Relaxed structures from a DFT study of Fe on Si's site at the perfect screw dislocation in Si (Fd-3m)

They can include metastable forms and reference structures, such as a clean host or a free molecule. Learned potentials proposed many of the starting structures, and made any amorphous part.

The defect in the dipole's cell (FeSi575, charge -1, net moment 3 μB), relaxed in r2SCAN:
576
Lattice="20.3435 -18.8596 1.9249 19.8426 18.8596 -1.9245 0 0 15.3992" pbc="T T T"
Si 28.893 9.818 -0.947
Si 13.282 8.968 -0.7
Si 26.663 9.065 -0.731
Si 13.279 6.612 -0.632
Si 15.503 9.773 -0.557
Si 24.41 13.008 -0.571
Si 17.767 5.874 -0.466
Si 24.451 5.919 -0.536
Si 19.986 6.681 -0.455
Si 19.975 9.038 -0.495
Si 22.197 9.842 -0.536
Si 15.498 12.132 -0.525
Si 22.187 12.201 -0.482
Si 17.716 12.934 -0.444
Si 17.797 3.52 -0.328
Si 17.688 15.29 -0.311
Si 19.899 16.104 -0.286
Si 13.572 -0.451 0.047
Si 15.739 0.363 -0.035
Si 39.017 0.384 0.014
Si 19.82 18.456 -0.038
Si 5.583 0.441 0.086
Si 32.209 0.399 0.163
Si 29.074 0.436 0.313
Si 24.671 -3.5 0.377
Si 13.506 -2.81 0.359
Si 5.48 2.786 0.362
Si 34.516 3.503 0.434
Si 26.9 -2.702 0.511
Si 11.319 -3.699 0.647
Si 32.29 2.737 0.627
Si 7.714 3.509 0.608
Si 11.307 -6.017 0.724
Si 7.71 5.885 0.7
Si 29.151 -6.655 0.817
Si 30.022 6.678 0.862
Si 30.022 9.035 0.932
Si 9.055 -6.683 1.05
Si 9.925 6.656 1.042
Si 9.927 9.021 0.958
Si 31.356 -5.855 1.158
Si 31.326 -3.466 1.2
Si 27.783 3.649 1.218
Si 27.78 5.979 1.162
Si 12.16 9.773 1.177
Si 25.55 9.848 1.239
Si 12.204 2.678 1.346
Si 14.411 5.843 1.338
Si 25.544 12.213 1.304
Si 6.758 -2.664 1.383
Si 16.634 6.644 1.433
Si 23.332 6.703 1.398
Si 16.626 9 1.383
Si 23.322 9.062 1.372
Si 18.847 9.805 1.429
Si 14.377 12.919 1.388
Si 4.539 -3.488 1.505
Si 33.567 -2.788 1.521
Si 25.594 2.783 1.511
Si 14.427 3.485 1.486
Si 21.111 5.902 1.476
Si 18.836 12.161 1.475
Si 21.054 12.967 1.467
Si 10.282 -0.547 1.606
Si 18.924 2.735 1.629
Si 21.137 3.545 1.603
Si 21.02 15.322 1.609
Si 25.597 0.421 1.785
Si 16.791 -0.43 1.947
Si 23.406 -0.381 1.883
Si 33.508 -0.443 1.892
Si 2.174 0.414 1.912
Si 12.404 0.354 1.881
Si 19 0.384 1.891
Si 6.666 -0.34 2.032
Si 35.717 0.375 1.956
Si 19.14 -16.124 2.194
Si 21.355 -15.309 2.21
Si 21.296 -3.534 2.197
Si 16.838 -2.782 2.18
Si 23.511 -2.722 2.236
Si 21.342 -12.953 2.338
Si 19.098 -6.694 2.335
Si 21.318 -5.889 2.341
Si 14.624 -3.585 2.289
Si 35.655 2.718 2.295
Si 4.352 3.573 2.288
Si 16.883 -12.208 2.387
Si 23.562 -12.148 2.408
Si 16.881 -9.851 2.431
Si 23.568 -9.79 2.437
Si 19.102 -9.05 2.383
Si 14.635 -5.94 2.422
Si 14.66 -13.001 2.486
Si 25.799 -6.625 2.503
Si 10.152 -2.771 2.515
Si 12.415 -9.084 2.632
Si 25.788 -8.982 2.571
Si 12.418 -6.736 2.636
Si 28.061 -3.493 2.561
Si 31.149 3.55 2.622
Si 28.037 -5.861 2.687
Si 8.81 2.867 2.655
Si 31.148 5.897 2.738
Si 28.859 0.567 2.825
Si 8.703 0.561 2.934
Si 28.894 9.835 2.91
Si 7.933 -5.864 3.041
Si 11.059 5.849 3.036
Si 32.504 -6.73 3.082
Si 28.912 2.875 3.089
Si 26.671 6.709 3.144
Si 13.278 8.995 3.149
Si 26.666 9.069 3.141
Si 7.942 -3.495 3.159
Si 30.27 -2.759 3.194
Si 11.06 3.483 3.178
Si 13.285 6.633 3.22
Si 24.448 5.925 3.319
Si 15.504 9.779 3.291
Si 22.194 9.837 3.311
Si 15.496 12.136 3.323
Si 24.406 12.998 3.269
Si 34.701 -3.583 3.439
Si 24.471 3.568 3.434
Si 17.761 5.867 3.38
Si 19.981 6.675 3.39
Si 19.971 9.033 3.352
Si 22.184 12.195 3.366
Si 17.715 12.939 3.408
Si 3.387 -2.719 3.488
Si 15.568 2.698 3.468
Si 22.258 2.765 3.547
Si 17.786 3.511 3.516
Si 17.687 15.296 3.545
Si 36.916 -2.783 3.557
Si 19.898 16.106 3.571
Si 26.806 -0.336 3.699
Si 3.226 -0.379 3.827
Si 20.126 -0.401 3.836
Si 36.877 -0.43 3.822
Si 15.612 0.356 3.822
Si 22.324 0.414 3.793
Si 13.384 -0.457 3.928
Si 5.394 0.435 3.903
Si 32.516 0.37 3.917
Si 39.079 0.385 3.858
Si 19.827 18.455 3.851
Si 22.484 -16.096 4.108
Si 17.961 -3.565 4.119
Si 20.174 -2.752 4.091
Si 18.029 -15.339 4.158
Si 24.652 -3.483 4.226
Si 13.492 -2.801 4.208
Si 30.403 -0.552 4.16
Si 5.465 2.793 4.213
Si 18.008 -12.982 4.289
Si 24.684 -12.933 4.335
Si 20.228 -12.177 4.274
Si 20.225 -9.819 4.31
Si 22.447 -9.015 4.348
Si 15.761 -6.718 4.335
Si 22.446 -6.655 4.292
Si 17.98 -5.919 4.254
Si 26.874 -2.665 4.338
Si 34.519 3.499 4.28
Si 15.762 -9.073 4.372
Si 24.669 -5.847 4.383
Si 32.299 2.696 4.428
Si 13.542 -12.221 4.458
Si 26.908 -12.151 4.503
Si 13.543 -9.872 4.514
Si 26.912 -9.796 4.512
Si 11.258 -3.522 4.462
Si 7.652 3.683 4.495
Si 11.266 -5.896 4.561
Si 7.667 6.001 4.566
Si 29.152 -6.687 4.677
Si 30.014 6.681 4.718
Si 29.142 -9.045 4.756
Si 9.93 9.02 4.812
Si 30.017 9.037 4.784
Si 9.049 -6.663 4.909
Si 9.921 6.663 4.889
Si 31.404 -6.02 5.002
Si 27.8 5.9 5.034
Si 31.416 -3.699 5.064
Si 27.807 3.53 5.116
Si 12.162 9.764 5.053
Si 25.534 9.87 5.087
Si 6.765 -2.695 5.205
Si 12.214 2.649 5.224
Si 14.41 5.832 5.186
Si 23.322 6.706 5.248
Si 16.627 8.997 5.232
Si 23.315 9.064 5.221
Si 25.53 12.224 5.157
Si 14.383 12.906 5.247
Si 4.543 -3.504 5.345
Si 14.436 3.469 5.34
Si 21.103 5.904 5.324
Si 16.635 6.638 5.283
Si 18.849 9.804 5.279
Si 18.838 12.163 5.325
Si 21.059 12.97 5.317
Si 33.597 -2.811 5.38
Si 25.583 2.786 5.368
Si 21.128 3.549 5.449
Si 8.68 0.53 5.458
Si 18.915 2.736 5.474
Si 21.028 15.327 5.461
Si 25.687 0.437 5.627
Si 33.661 -0.454 5.745
Si 6.557 -0.372 5.741
Si 16.79 -0.432 5.747
Si 23.465 -0.373 5.737
Si 18.983 0.384 5.711
Si 2.188 0.412 5.819
Si 35.824 0.362 5.804
Si 12.303 0.325 5.875
Si 19.161 -16.124 6.043
Si 16.831 -2.782 6.02
Si 21.372 -15.315 6.059
Si 14.62 -3.589 6.134
Si 21.296 -3.528 6.051
Si 23.512 -2.715 6.095
Si 35.671 2.704 6.133
Si 4.352 3.571 6.146
Si 21.352 -12.958 6.187
Si 16.885 -12.206 6.238
Si 19.102 -9.047 6.236
Si 19.098 -6.691 6.19
Si 21.318 -5.885 6.194
Si 14.663 -13.004 6.343
Si 23.571 -12.156 6.259
Si 16.881 -9.849 6.283
Si 23.567 -9.799 6.287
Si 25.789 -6.656 6.346
Si 14.635 -5.943 6.263
Si 25.793 -9.018 6.415
Si 12.41 -6.722 6.439
Si 28.011 -3.508 6.382
Si 8.816 2.753 6.363
Si 12.408 -9.077 6.457
Si 28.014 -5.874 6.53
Si 10.162 -2.88 6.509
Si 31.124 3.488 6.461
Si 31.135 5.857 6.573
Si 30.358 -0.586 6.66
Si 10.265 -0.574 6.782
Si 28.889 9.827 6.76
Si 7.916 -5.859 6.901
Si 30.258 -2.897 6.904
Si 11.041 5.843 6.881
Si 32.508 -6.747 6.983
Si 7.912 -3.494 7.038
Si 11.027 3.476 7.002
Si 26.654 6.731 6.961
Si 13.283 8.963 7.003
Si 26.656 9.079 6.971
Si 28.904 2.77 7.052
Si 13.28 6.608 7.068
Si 15.504 9.767 7.142
Si 24.411 13.005 7.131
Si 17.768 5.874 7.234
Si 24.441 5.927 7.164
Si 19.988 6.679 7.245
Si 19.975 9.036 7.205
Si 22.198 9.841 7.165
Si 15.499 12.123 7.178
Si 22.187 12.2 7.219
Si 34.71 -3.599 7.302
Si 3.403 -2.722 7.335
Si 15.587 2.706 7.328
Si 24.455 3.573 7.287
Si 17.714 12.934 7.261
Si 36.915 -2.786 7.419
Si 22.243 2.766 7.392
Si 17.8 3.52 7.373
Si 17.684 15.291 7.402
Si 19.895 16.103 7.422
Si 32.379 0.311 7.608
Si 22.289 0.413 7.614
Si 3.348 -0.38 7.701
Si 13.576 -0.45 7.747
Si 20.085 -0.402 7.671
Si 26.645 -0.381 7.667
Si 36.865 -0.437 7.715
Si 15.745 0.365 7.665
Si 39.051 0.383 7.731
Si 19.802 18.453 7.697
Si 5.577 0.439 7.793
Si 20.161 -2.752 7.94
Si 28.752 0.546 7.921
Si 22.483 -16.094 7.973
Si 18.037 -15.338 8.002
Si 17.949 -3.562 7.967
Si 18.012 -12.984 8.136
Si 20.23 -12.18 8.12
Si 22.439 -6.665 8.142
Si 17.97 -5.919 8.104
Si 24.644 -3.507 8.077
Si 13.508 -2.808 8.059
Si 5.477 2.783 8.066
Si 34.516 3.469 8.112
Si 24.686 -12.933 8.197
Si 20.224 -9.824 8.158
Si 15.754 -9.078 8.223
Si 22.444 -9.021 8.196
Si 15.75 -6.721 8.186
Si 24.661 -5.866 8.23
Si 26.863 -2.703 8.211
Si 32.298 2.642 8.24
Si 13.525 -12.223 8.305
Si 11.32 -3.696 8.348
Si 7.711 3.506 8.31
Si 26.902 -12.134 8.402
Si 13.525 -9.859 8.36
Si 26.907 -9.784 8.39
Si 11.307 -6.014 8.426
Si 7.707 5.88 8.402
Si 29.143 -6.681 8.523
Si 29.143 -9.043 8.607
Si 30.017 6.672 8.563
Si 30.023 9.031 8.632
Si 9.923 6.649 8.744
Si 9.924 9.012 8.662
Si 9.054 -6.676 8.754
Si 31.367 -5.935 8.857
Si 31.359 -3.577 8.923
Si 27.756 3.683 8.936
Si 27.765 6.002 8.87
Si 12.159 9.758 8.885
Si 25.549 9.847 8.947
Si 12.205 2.678 9.047
Si 14.411 5.844 9.041
Si 25.544 12.213 9.008
Si 6.757 -2.664 9.084
Si 16.636 6.643 9.134
Si 23.331 6.704 9.105
Si 16.626 8.999 9.086
Si 23.321 9.062 9.074
Si 18.847 9.803 9.13
Si 14.372 12.903 9.089
Si 4.539 -3.49 9.208
Si 33.577 -2.819 9.223
Si 25.57 2.791 9.213
Si 14.428 3.486 9.187
Si 21.111 5.9 9.179
Si 18.834 12.159 9.177
Si 21.053 12.965 9.168
Si 10.285 -0.546 9.306
Si 18.925 2.735 9.333
Si 21.139 3.544 9.311
Si 21.019 15.32 9.313
Si 33.461 -0.479 9.548
Si 25.491 0.432 9.509
Si 23.332 -0.383 9.596
Si 35.676 0.348 9.639
Si 2.161 0.41 9.633
Si 12.407 0.355 9.581
Si 19.004 0.385 9.6
Si 16.794 -0.429 9.651
Si 6.667 -0.34 9.735
Si 19.149 -16.124 9.899
Si 21.36 -15.309 9.913
Si 21.285 -3.54 9.898
Si 16.839 -2.783 9.882
Si 23.495 -2.724 9.939
Si 21.343 -12.954 10.04
Si 19.092 -6.7 10.036
Si 21.311 -5.894 10.043
Si 14.625 -3.586 9.99
Si 35.64 2.695 9.989
Si 4.348 3.57 9.992
Si 16.878 -12.22 10.084
Si 23.562 -12.152 10.11
Si 16.876 -9.861 10.13
Si 23.563 -9.795 10.138
Si 19.098 -9.057 10.084
Si 14.635 -5.941 10.123
Si 14.654 -13.026 10.179
Si 25.787 -6.638 10.201
Si 28.03 -3.515 10.248
Si 10.153 -2.769 10.216
Si 12.414 -9.086 10.333
Si 25.782 -8.991 10.271
Si 12.419 -6.737 10.336
Si 31.154 3.475 10.282
Si 28.021 -5.877 10.384
Si 28.784 0.55 10.394
Si 8.809 2.867 10.356
Si 31.152 5.843 10.414
Si 8.704 0.561 10.634
Si 28.896 9.83 10.611
Si 7.933 -5.862 10.744
Si 11.058 5.849 10.738
Si 32.5 -6.751 10.802
Si 30.25 -2.82 10.828
Si 28.91 2.841 10.765
Si 7.943 -3.493 10.861
Si 11.06 3.483 10.88
Si 13.283 6.635 10.925
Si 26.675 6.704 10.864
Si 13.276 8.997 10.86
Si 26.668 9.065 10.85
Si 24.45 5.924 11.027
Si 15.504 9.778 10.994
Si 22.194 9.835 11.014
Si 15.492 12.134 11.028
Si 24.407 12.997 10.97
Si 17.761 5.867 11.083
Si 19.982 6.674 11.093
Si 19.972 9.031 11.053
Si 22.185 12.193 11.066
Si 17.71 12.939 11.109
Si 34.691 -3.605 11.15
Si 3.386 -2.72 11.19
Si 15.569 2.698 11.17
Si 17.787 3.511 11.22
Si 24.477 3.568 11.15
Si 17.678 15.296 11.246
Si 36.894 -2.786 11.266
Si 22.263 2.764 11.257
Si 19.891 16.106 11.271
Si 26.775 -0.337 11.361
Si 3.229 -0.38 11.535
Si 15.614 0.356 11.525
Si 22.323 0.414 11.529
Si 19.807 18.456 11.547
Si 13.386 -0.458 11.629
Si 20.125 -0.401 11.556
Si 36.762 -0.439 11.565
Si 32.392 0.322 11.566
Si 5.396 0.436 11.607
Si 39 0.374 11.584
Si 30.273 -0.631 11.692
Si 22.478 -16.098 11.816
Si 17.961 -3.567 11.822
Si 20.174 -2.753 11.797
Si 18.015 -15.35 11.856
Si 24.654 -3.484 11.921
Si 13.493 -2.801 11.908
Si 5.466 2.794 11.915
Si 18.001 -12.992 11.989
Si 24.681 -12.936 12.038
Si 20.222 -12.183 11.974
Si 20.221 -9.824 12.011
Si 22.444 -9.017 12.048
Si 15.759 -6.725 12.035
Si 22.444 -6.657 11.992
Si 17.978 -5.923 11.956
Si 26.873 -2.659 12.034
Si 34.494 3.477 11.972
Si 13.536 -12.241 12.149
Si 15.758 -9.082 12.071
Si 24.667 -5.847 12.082
Si 32.277 2.653 12.123
Si 26.905 -12.155 12.205
Si 13.539 -9.887 12.211
Si 26.907 -9.801 12.213
Si 11.259 -3.523 12.161
Si 7.653 3.684 12.196
Si 11.267 -5.897 12.26
Si 7.668 6.003 12.267
Si 29.141 -6.694 12.377
Si 30.029 6.651 12.406
Si 29.135 -9.049 12.456
Si 9.928 9.025 12.513
Si 30.022 9.015 12.475
Si 9.051 -6.666 12.608
Si 9.921 6.667 12.59
Si 31.382 -6.015 12.707
Si 27.823 5.857 12.739
Si 31.356 -3.693 12.767
Si 27.851 3.472 12.831
Si 12.156 9.784 12.759
Si 25.536 9.868 12.791
Si 6.767 -2.695 12.905
Si 12.214 2.649 12.924
Si 14.41 5.832 12.888
Si 16.627 8.998 12.934
Si 23.317 9.062 12.924
Si 25.531 12.223 12.859
Si 14.374 12.914 12.947
Si 4.545 -3.505 13.045
Si 14.435 3.469 13.041
Si 21.105 5.903 13.027
Si 16.634 6.639 12.984
Si 23.324 6.704 12.953
Si 18.849 9.804 12.978
Si 18.839 12.162 13.022
Si 21.059 12.97 13.015
Si 33.546 -2.844 13.069
Si 25.612 2.771 13.074
Si 8.684 0.531 13.156
Si 18.917 2.735 13.177
Si 21.131 3.548 13.155
Si 21.03 15.327 13.156
Si 6.564 -0.372 13.44
Si 18.983 0.384 13.424
Si 25.768 0.428 13.353
Si 33.373 -0.517 13.5
Si 16.79 -0.434 13.453
Si 23.521 -0.373 13.457
Si 2.176 0.413 13.516
Si 12.301 0.324 13.575
Si 35.61 0.335 13.552
Si 19.137 -16.132 13.749
Si 16.831 -2.784 13.722
Si 21.355 -15.321 13.762
Si 14.619 -3.592 13.834
Si 21.306 -3.528 13.754
Si 23.527 -2.717 13.798
Si 35.618 2.692 13.847
Si 4.349 3.574 13.845
Si 21.345 -12.962 13.888
Si 16.874 -12.217 13.936
Si 19.099 -9.051 13.935
Si 19.099 -6.693 13.89
Si 21.32 -5.885 13.895
Si 14.652 -13.021 14.039
Si 23.567 -12.155 13.96
Si 16.877 -9.857 13.982
Si 23.57 -9.796 13.987
Si 25.804 -6.639 14.043
Si 14.634 -5.946 13.963
Si 25.798 -9.006 14.114
Si 12.41 -6.729 14.137
Si 28.061 -3.462 14.069
Fe 30.647 -0.391 14.096
Si 8.818 2.754 14.062
Si 12.409 -9.086 14.154
Si 28.03 -5.837 14.224
Si 10.162 -2.881 14.208
Si 31.156 3.492 14.171
Si 31.147 5.857 14.276
Si 10.266 -0.575 14.482
Si 7.917 -5.861 14.6
Si 30.269 -2.666 14.561
Si 11.042 5.845 14.58
Si 32.492 -6.719 14.692
Si 7.913 -3.496 14.737
Si 11.028 3.478 14.701
Si 26.668 6.713 14.656
Si 28.983 2.688 14.764
Si 34.686 -3.591 14.996
Si 3.406 -2.721 15.031
Si 15.585 2.705 15.027
Si 24.472 3.563 14.985
Si 36.897 -2.785 15.115
Si 22.256 2.763 15.092
Si 22.32 0.41 15.319
Si 3.356 -0.377 15.388
Si 20.106 -0.402 15.375
Si 26.858 -0.375 15.377
Si 36.814 -0.434 15.394
Si 20.167 -2.752 15.639
Si 22.478 -16.093 15.671
Si 18.001 -15.357 15.705
Si 17.953 -3.561 15.667
Si 17.996 -12.996 15.836
Si 20.219 -12.187 15.819
Si 22.448 -6.662 15.841
Si 17.972 -5.917 15.804
Si 24.687 -12.929 15.895
Si 20.222 -9.828 15.857
Si 15.755 -9.075 15.922
Si 22.445 -9.02 15.895
Si 15.752 -6.719 15.885
Si 24.673 -5.86 15.928
Si 13.529 -12.22 16.003
Si 26.904 -12.126 16.101
Si 13.527 -9.857 16.059
Si 26.913 -9.773 16.089
Si 29.148 -9.022 16.305
